Relaxed surfaces of TiMo5Te8H (P31)

Miller indices refer to the conventional cell with roughly a = 10.4 Å, c = 12.0 Å. A slab's termination, or an adsorbate's site, needn't be the most stable one. Unless it was free, the lattice is the bulk crystal's, which may come from another functional.

A (10-11) slab (6 H, 30 Mo, 48 Te and 6 Ti atoms), relaxed in r2SCAN with the first 30 atoms held:
90
Lattice="10.4081 0 0 5.204 14.9008 0 0 0 27.414" pbc="T T F"
Te 6.648 1.778 10.897
Te 11.855 6.629 10.934
Te 6.732 11.687 10.957
Te 10.017 3.396 11.795
Te 4.828 8.427 11.791
Te 10.068 13.428 11.784
Mo 9.326 6.06 11.941
Mo 4.122 1.21 11.965
Mo 4.204 11.118 11.951
Te 3.405 3.83 12.137
Te 8.664 8.719 12.24
Te 13.952 13.754 12.15
Te 1.615 0.272 12.763
Te 12.11 10.233 12.844
Te 6.81 5.255 12.886
Te 10.553 6.288 14.528
Te 5.265 1.383 14.562
Te 5.306 11.289 14.562
Ti 2.751 0.545 15.197
Te 3.523 7.855 15.183
Te 8.597 12.798 15.215
Te 8.696 2.807 15.289
Mo 13.189 10.505 15.447
Mo 8.052 5.465 15.453
Te 2.058 3.144 15.637
Te 7.347 8.086 15.553
Te 12.479 13.154 15.564
Te 10.654 9.847 16.38
Te 5.479 14.832 16.436
Te 5.484 4.889 16.485
Te 5.276 11.702 7.331
Te 5.189 1.798 7.362
Te 10.466 6.852 7.38
Te 8.671 13.358 7.936
Te 8.566 3.357 7.996
Ti 8.078 5.968 8.118
Te 3.468 8.266 8.092
Mo 2.766 1.055 8.341
Te 2.061 3.692 8.346
Mo 13.301 10.897 8.324
Te 12.555 13.513 8.324
Te 7.26 8.574 8.448
Te 0.244 0.41 9.133
Te 5.516 5.358 9.139
Te 10.71 10.339 9.218
Ti 10.476 14.809 9.429
Mo 10.203 5.01 9.515
Mo 5.089 10.042 9.525
Mo 4.33 2.84 9.774
Mo 14.824 12.676 9.755
Mo 9.603 7.777 9.853
H 8.641 6.057 10.01
H 3.596 1.027 10.069
H 13.83 10.903 10.158
Mo 7.766 14.293 10.37
Mo 7.755 4.348 10.472
Ti 12.815 9.11 10.469
Mo 1.881 2.069 10.656
Mo 12.333 12.069 10.727
Mo 7.089 7.032 10.77
Mo 10.289 4.565 16.73
Ti 5.272 9.374 16.666
Mo 10.208 14.466 16.698
Mo 9.619 7.236 16.942
Mo 4.33 12.283 16.945
Mo 4.363 2.327 17.015
H 3.406 0.585 17.133
H 13.997 10.443 17.215
H 8.605 5.423 17.304
Mo 12.947 8.843 17.578
Mo 7.739 13.791 17.638
Ti 7.584 3.671 17.655
Mo 7.146 6.624 17.922
Mo 12.302 11.5 17.85
Mo 1.88 1.592 17.959
Te 6.627 1.184 18.239
Te 11.946 6.244 18.2
Te 6.67 11.228 18.155
Te 10.056 2.969 19.034
Mo 9.421 5.661 19.042
Te 4.879 7.981 18.988
Mo 4.113 10.658 19.048
Te 10.015 12.847 19
Mo 4.092 0.582 19.052
Te 8.803 8.254 19.375
Te 13.849 13.234 19.361
Te 3.513 3.203 19.46
Te 12.142 9.791 20.023
Te 7.057 4.838 20.084
Te 6.902 14.733 20.08

A (10-11) slab (6 H, 30 Mo, 48 Te and 6 Ti atoms), relaxed in r2SCAN with the first 36 atoms held:
90
Lattice="10.4081 0 0 5.204 14.9008 0 0 0 29.0125" pbc="T T F"
H 3.414 0.596 11.63
H 13.989 10.472 11.707
H 8.618 5.447 11.784
Mo 12.974 8.834 12.019
Ti 7.617 3.653 12.107
Mo 7.761 13.795 12.118
Mo 12.295 11.516 12.299
Mo 1.886 1.588 12.422
Mo 7.135 6.62 12.384
Te 6.648 11.227 12.538
Te 6.651 1.176 12.575
Te 11.936 6.235 12.598
Te 10.032 2.974 13.432
Te 4.863 7.975 13.425
Te 10.017 12.845 13.436
Mo 4.122 0.608 13.582
Mo 9.408 5.666 13.592
Mo 4.122 10.658 13.606
Te 8.748 8.301 13.791
Te 13.813 13.278 13.778
Te 3.46 3.267 13.881
Te 12.023 9.72 14.404
Te 6.906 4.781 14.485
Te 6.81 14.703 14.528
Te 5.349 0.835 16.169
Te 10.51 5.836 16.203
Te 5.265 10.832 16.203
Te 8.727 2.402 16.824
Ti 13.159 9.993 16.838
Te 3.393 7.345 16.856
Te 8.696 12.256 16.93
Mo 2.848 0.012 17.094
Mo 7.985 5.053 17.088
Te 2.143 2.634 17.194
Te 7.275 7.702 17.205
Te 12.466 12.592 17.278
Te 7.525 4.116 7.671
Te 5.228 1.423 9.022
Te 10.503 6.305 9.01
Te 5.197 11.228 9.013
Te 3.447 7.883 9.581
Te 8.569 12.815 9.628
Ti 2.835 0.507 9.762
Te 8.809 2.637 9.776
Mo 8.048 5.375 9.94
Te 7.356 8.026 9.953
Mo 13.171 10.489 9.981
Te 12.463 13.129 9.986
Te 2.086 3.141 10.091
Te 10.653 9.858 10.786
Te 5.509 14.8 10.792
Te 5.48 4.888 10.961
Mo 10.301 4.592 11.124
Ti 5.269 9.333 11.079
Mo 10.209 14.458 11.16
Mo 9.613 7.236 11.401
Mo 4.326 12.272 11.417
Mo 4.407 2.331 11.494
Te 5.457 4.393 18.047
Te 5.466 14.357 18.13
Te 10.662 9.378 18.213
Ti 10.479 3.928 18.316
Mo 5.027 9.037 18.334
Mo 10.301 14.025 18.338
Mo 4.416 1.778 18.592
Mo 9.535 6.831 18.588
H 13.797 10.036 18.727
Mo 4.379 11.766 18.653
H 8.802 4.991 18.843
H 8.615 14.875 18.945
Mo 7.769 3.398 19.239
Mo 12.978 8.332 19.217
Ti 7.611 13.158 19.273
Mo 7.101 6.052 19.498
Mo 12.317 11.094 19.526
Mo 1.948 1.181 19.568
Te 6.749 0.793 19.831
Te 11.905 5.81 19.79
Te 6.644 10.636 19.915
Te 10.099 2.536 20.644
Mo 4.099 10.037 20.611
Mo 4.229 0.18 20.683
Mo 9.332 5.201 20.67
Te 4.747 7.423 20.694
Te 10.081 12.386 20.654
Te 3.617 2.771 21.04
Te 8.621 7.779 21
Te 13.876 12.579 21.174
Te 6.943 4.369 21.673
Te 7.057 14.284 21.725

A (01-12) slab (9 H, 45 Mo, 72 Te and 9 Ti atoms), relaxed in r2SCAN with the first 63 atoms held:
135
Lattice="10.4081 0 0 0 21.5817 0 0 0 30.3744" pbc="T T F"
Mo 7.761 1.898 11.902
Mo 7.77 16.187 11.903
Ti 7.617 9.095 12.111
Te 3.405 3.589 12.306
Te 3.544 17.991 12.315
Te 3.46 10.891 12.376
Te 10.032 10.463 12.698
Te 10.068 17.647 12.665
Te 2.071 21.438 12.683
Te 10.017 3.278 12.761
Te 2.058 7.128 12.754
Te 2.143 14.24 12.784
Te 8.727 13.886 13.04
Te 8.696 6.803 13.113
Te 8.597 21.113 13.062
Mo 4.318 1.292 13.45
Mo 4.355 8.563 13.466
Mo 4.399 15.676 13.542
Mo 1.886 9.549 14.15
Mo 1.931 16.701 14.088
Mo 1.887 2.233 14.164
Te 6.648 2.49 14.436
Te 6.732 16.94 14.457
Te 5.265 6.174 14.583
Te 6.651 9.729 14.55
Te 5.349 13.338 14.648
Te 5.306 20.564 14.612
Mo 4.122 3.595 14.931
Mo 4.122 10.772 15.049
Mo 4.204 17.97 14.958
H 3.581 1.712 15.245
H 3.414 8.826 15.192
H 3.414 16.181 15.299
Mo 2.781 21.5 15.333
Ti 2.751 6.864 15.377
Mo 2.848 14.316 15.406
Te 1.615 4.454 15.813
Te 1.606 11.77 15.789
Te 1.702 18.921 15.781
Te 0.246 0.893 15.927
Te 0.274 8.142 15.905
Te 0.28 15.385 15.911
Mo 5.07 15.625 16.202
Mo 4.994 8.429 16.266
Ti 5.244 1.197 16.383
Mo 2.566 2.134 16.859
Mo 2.557 9.427 16.857
Ti 2.413 16.624 17.067
Te 8.748 3.938 17.27
Te 8.609 11.119 17.261
Te 8.664 18.42 17.332
Te 4.863 3.595 17.621
Te 7.275 7.385 17.638
Te 7.347 0.187 17.74
Te 4.812 10.807 17.717
Te 7.262 14.657 17.709
Te 4.828 17.993 17.654
Te 3.393 7.06 18.018
Te 3.523 21.415 17.996
Te 3.492 14.332 18.069
Mo 9.522 8.821 18.406
Mo 9.559 16.092 18.422
Mo 9.603 1.623 18.498
Te 8.784 10.33 7.335
Te 8.564 3.298 7.406
Te 8.47 17.539 7.351
Te 7.407 6.819 7.713
Te 7.215 13.95 7.727
Te 7.094 21.266 7.773
Mo 9.431 15.302 8.546
Mo 9.399 1.007 8.557
Mo 9.605 8.103 8.669
Mo 7.243 9.104 9.193
Mo 7.126 1.976 9.279
Mo 7.103 16.186 9.268
Te 1.368 16.498 9.269
Te 1.377 2.001 9.391
Te 1.509 9.319 9.429
Te 0.164 12.995 9.576
Te 0.07 20.176 9.599
Te 0.176 5.768 9.711
Mo 9.443 10.432 10.007
Mo 9.298 17.598 9.985
Mo 9.335 3.195 10.07
H 8.661 1.221 10.306
H 8.824 15.709 10.337
Mo 8.044 6.777 10.414
H 8.657 8.625 10.401
Mo 8.049 13.883 10.374
Ti 7.99 20.865 10.364
Te 6.868 11.369 10.731
Te 6.724 18.458 10.715
Te 6.786 4.234 10.766
Te 5.433 0.601 10.926
Te 5.469 7.854 10.91
Te 5.45 14.877 10.983
Mo 10.327 8.098 11.3
Mo 10.253 0.944 11.375
Ti 0.159 15.29 11.366
Mo 7.109 2.605 18.999
Mo 7.059 9.716 19.116
Mo 7.072 17.078 19.072
Te 1.423 10.042 19.397
Te 1.524 2.897 19.462
Te 1.455 17.213 19.566
Te 0.159 6.525 19.69
Te -0.001 13.718 19.654
Te 0.211 20.891 19.676
Mo 9.36 3.954 19.921
Mo 9.249 11.14 19.931
Mo 9.315 18.327 20.006
H 8.573 16.373 20.107
H 8.587 2.141 20.214
H 8.759 9.242 20.173
Mo 7.991 7.407 20.269
Mo 8.065 0.266 20.351
Ti 7.841 14.361 20.387
Te 6.854 4.857 20.729
Te 6.771 19.329 20.744
Te 6.735 11.944 20.825
Te 5.532 1.393 20.91
Te 5.515 8.4 20.984
Te 5.503 15.794 20.958
Mo 10.214 1.605 21.114
Mo 10.073 15.996 21.228
Ti 10.347 8.818 21.315
Mo 7.801 9.623 21.765
Mo 7.798 17.023 21.757
Ti 7.725 2.524 21.976
Te 10 11.09 22.644
Te 9.974 3.888 22.66
Te 9.996 18.291 22.696
Te 8.828 7.361 22.962
Te 8.504 14.692 23.046
Te 8.781 0.301 23.053

A (10-12) slab (9 H, 45 Mo, 72 Te and 9 Ti atoms), relaxed in r2SCAN with the first 94 atoms held:
135
Lattice="10.4081 0 0 0 21.5817 0 0 0 33.6241" pbc="T T F"
Mo 7.761 1.195 11.656
H 8.618 2.962 11.762
Mo 2.848 8.123 11.765
Mo 4.122 19.323 12.017
Mo 9.559 4.651 12.204
Te 8.727 10.466 12.306
Te 0.28 7.237 12.547
Te 1.615 18.173 12.457
Te 10.017 21.441 12.583
Mo 5.07 6.875 12.653
Te 2.143 10.562 12.732
Te 1.446 3.194 12.846
Mo 7.09 3.633 12.839
Te 0.102 13.911 12.862
Te 3.405 0.155 13.05
Ti 2.413 5.685 13.228
Mo 7.985 12.878 13.436
H 3.414 7.485 13.52
Mo 9.326 2.323 13.606
Mo 4.399 9.298 13.751
Te 3.393 15.118 13.979
Te 5.45 11.948 14.097
Te 6.81 1.249 14.231
Ti 0.039 11.409 14.196
Te 4.828 4.605 14.253
Te 7.275 15.338 14.428
Mo 1.931 8.391 14.477
Te 5.265 18.623 14.523
Te 6.732 7.957 14.55
Te 8.664 4.732 14.773
Ti 2.751 17.621 14.843
Mo 7.77 10.601 14.869
H 8.785 12.25 15.119
Mo 4.204 7.09 15.299
Mo 9.522 14.065 15.443
Te 8.696 19.724 15.682
Te 1.702 5.958 15.846
Te 0.274 16.63 15.808
Te 10.068 9.324 15.909
Mo 4.994 16.185 15.928
Mo 7.091 13.037 16.025
Te 0.145 1.678 16.122
Te 2.058 19.926 16.123
Te 1.444 12.685 16.154
Te 3.544 9.51 16.363
Mo 2.557 15.247 16.612
Mo 8.052 0.594 16.72
H 3.414 17.014 16.718
Mo 9.326 11.794 16.972
Mo 4.355 18.704 17.159
Te 3.523 2.937 17.261
Te 6.819 10.644 17.413
Te 4.812 13.912 17.539
Te 5.484 21.29 17.503
Mo 10.274 20.927 17.608
Te 7.347 3.033 17.687
Te 5.306 6.382 17.818
Te 6.651 17.247 17.802
Mo 1.886 17.686 17.794
Te 8.609 14.207 18.006
Ti 7.617 19.738 18.184
Mo 2.781 5.349 18.392
H 8.618 21.537 18.476
Mo 4.122 16.376 18.562
Mo 9.603 1.768 18.707
Te 8.597 7.589 18.935
Te 0.246 4.419 19.053
Ti 5.244 3.88 19.152
Te 1.606 15.302 19.186
Te 10.032 18.657 19.208
Mo 7.135 0.862 19.432
Te 2.071 7.808 19.383
Te 1.528 0.428 19.506
Te 0.061 11.094 19.479
Te 3.46 18.784 19.728
Mo 2.566 3.072 19.824
Ti 7.955 10.092 19.798
H 3.581 4.72 20.075
Mo 9.408 21.143 20.254
Mo 4.318 6.536 20.398
Te 3.492 12.195 20.638
Te 5.479 9.101 20.763
Te 6.906 20.011 20.802
Te 4.863 1.794 20.864
Mo 10.198 8.656 20.884
Mo 1.887 5.508 20.98
Te 6.648 5.156 21.109
Te 7.262 12.397 21.079
Te 5.349 15.73 21.077
Te 8.748 1.98 21.318
Mo 7.761 7.718 21.567
H 8.618 9.485 21.673
Mo 2.848 14.647 21.676
Mo 4.122 4.265 21.928
Te 3.491 18.065 7.296
Te 5.274 21.375 7.863
Mo 2.782 20.437 8.557
Te 8.59 1.088 8.993
Te 0.3 19.474 9.091
Ti 5.172 18.995 9.198
Te 2.109 1.327 9.435
Te 0.052 4.599 9.575
Mo 2.593 18.24 9.905
Ti 8.077 3.512 9.958
H 3.611 19.829 10.198
Mo 4.384 0.036 10.511
Te 3.443 5.715 10.694
Te 5.519 2.608 10.755
Te 4.86 16.898 10.847
Mo 10.21 2.151 10.974
Te 7.232 5.856 11.139
Te 5.247 9.185 11.135
Mo 1.888 20.619 11.058
Te 6.686 20.182 11.189
Mo 9.564 11.163 22.115
Te 1.729 3.144 22.449
Te 10.021 6.364 22.529
Te 0.284 13.754 22.487
Mo 5.13 13.299 22.569
Te 1.453 9.653 22.83
Mo 7.084 10.142 22.761
Te 2.134 17.071 22.808
Te 3.454 6.618 23.004
Ti 2.352 12.12 23.267
H 3.44 13.894 23.376
Mo 9.311 8.84 23.454
Mo 4.385 15.751 23.597
Te 6.923 7.782 24.181
Te 4.886 11.088 24.253
Mo 2.061 14.791 24.333
Te 6.725 14.607 24.423
Te 8.719 11.166 24.712
Mo 4.278 13.632 25.121
Te 1.89 12.522 25.92
Te 3.622 16.05 26.197

A (20-21) slab (9 H, 45 Mo, 72 Te and 9 Ti atoms), relaxed in r2SCAN with the first 91 atoms held:
135
Lattice="10.4081 0 0 5.204 25.385 0 0 0 31.6511" pbc="T T F"
Te 5.306 14.453 11.563
H 13.822 23.922 11.647
Te 8.597 16.085 11.762
Mo 4.122 4.051 11.922
Mo 12.339 25.217 11.891
Te 12.479 16.526 11.997
Mo 9.559 20.854 12.24
Te 6.732 24.908 12.206
Te 5.479 18.382 12.358
Te 4.863 1.426 12.506
Ti 12.822 22.292 12.464
Mo 13.189 13.952 12.633
Mo 10.198 18.091 12.717
Te 8.748 1.843 12.765
Te 10.553 9.646 12.944
H 8.618 19.226 12.871
Te 1.615 3.377 12.952
Te 3.523 11.334 13.13
Mo 14.613 24.643 13.32
Te 7.347 11.661 13.419
Mo 7.09 20.401 13.351
Mo 4.318 16.089 13.565
Te 11.855 20.049 13.613
Te 10.654 13.584 13.714
Mo 7.761 17.732 13.82
Te 4.828 22.016 13.928
Mo 8.052 9.118 14.064
Ti 5.244 13.206 14.11
Te 8.664 22.424 14.275
Te 5.265 4.952 14.363
H 3.581 14.428 14.366
Te 12.11 24.047 14.426
Mo 12.295 15.596 14.639
Te 8.696 6.523 14.658
Mo 9.326 19.789 14.74
Te 2.058 6.945 14.897
Te 6.648 15.386 14.949
Mo 9.603 11.234 14.986
Mo 12.974 12.945 15.128
Ti 2.751 4.327 15.209
Te 5.484 8.858 15.216
Te 10.017 17.193 15.353
Mo 10.274 8.626 15.514
Te 13.813 17.705 15.559
Te 0.102 0.16 15.776
H 8.618 9.629 15.86
Te 6.81 19.283 15.875
Te 3.393 1.792 15.975
Mo 7.135 10.924 16.105
Mo 4.122 15.143 16.135
Te 7.275 2.233 16.21
Te 11.936 10.615 16.419
Mo 4.355 6.561 16.453
Te 10.683 4.089 16.572
Ti 7.617 8 16.677
Te 4.863 12.518 16.719
Mo 13.189 25.044 16.846
Mo 4.994 3.799 16.93
Te 8.748 12.935 16.979
H 3.414 4.933 17.084
Te 12.023 14.469 17.165
Te 10.553 20.738 17.157
Te 13.931 22.427 17.343
Mo 9.408 10.351 17.533
Mo 1.886 6.108 17.564
Te 7.347 22.754 17.632
Mo 9.522 1.796 17.778
Te 6.651 5.757 17.826
Te 10.654 24.677 17.927
Mo 2.557 3.439 18.033
Te 10.032 7.724 18.141
Mo 8.052 20.211 18.277
Ti 5.244 24.298 18.323
Te 3.46 8.131 18.488
H 8.785 0.135 18.579
Te 6.906 9.754 18.64
Te 5.265 16.044 18.577
Mo 7.091 1.303 18.852
Te 8.696 17.615 18.871
Mo 4.122 5.496 18.953
Te 12.466 18.037 19.11
Te 1.444 1.094 19.162
Mo 9.603 22.326 19.199
Mo 12.974 24.037 19.341
Ti 13.159 15.419 19.422
Te 5.484 19.951 19.43
Te 4.812 2.9 19.567
Mo 10.274 19.719 19.728
Te 8.609 3.412 19.772
Te 1.606 4.991 20.088
H 8.618 20.721 20.073
Te 5.242 3.393 7.359
Te 1.965 5.403 7.901
Mo 2.819 2.863 8.472
Te 5.276 23.897 8.724
Te 3.534 0.297 8.901
Te 7.299 0.504 9.143
Te 10.667 2.448 9.42
Mo 4.23 4.924 9.398
Ti 5.459 2.221 9.927
Mo 13.292 23.406 9.9
H 3.651 3.262 10.145
Te 10.424 19.252 10.139
Mo 1.89 4.4 10.437
Te 13.87 20.817 10.416
Te 6.604 4.528 10.714
Te 7.234 21.202 10.668
Mo 9.62 0.133 10.778
Te 10.708 23.123 10.928
Mo 2.598 1.805 10.957
Ti 8.039 18.607 11.111
Te 3.238 6.599 11.295
Mo 5.082 22.927 11.295
Mo 9.315 0.853 20.25
Te 3.404 12.863 20.277
Mo 7.137 22.022 20.309
Mo 4.376 17.685 20.663
Te 11.947 21.732 20.671
Te 10.74 15.134 20.894
Ti 7.582 19.107 20.919
Te 4.882 23.642 20.958
Mo 4.931 14.954 21.149
Te 8.796 23.999 21.244
H 3.388 16.062 21.29
Te 6.942 0.256 21.418
Mo 9.429 21.421 21.659
Mo 12.292 17.263 21.76
Te 6.665 16.843 22.128
Mo 13.002 14.612 22.264
Te 10.051 18.839 22.403
Te 13.939 19.215 22.761
Te 7.063 20.934 22.892
Mo 4.112 16.585 23.127
Te 4.815 14.002 23.725
Te 12.119 16.151 24.323
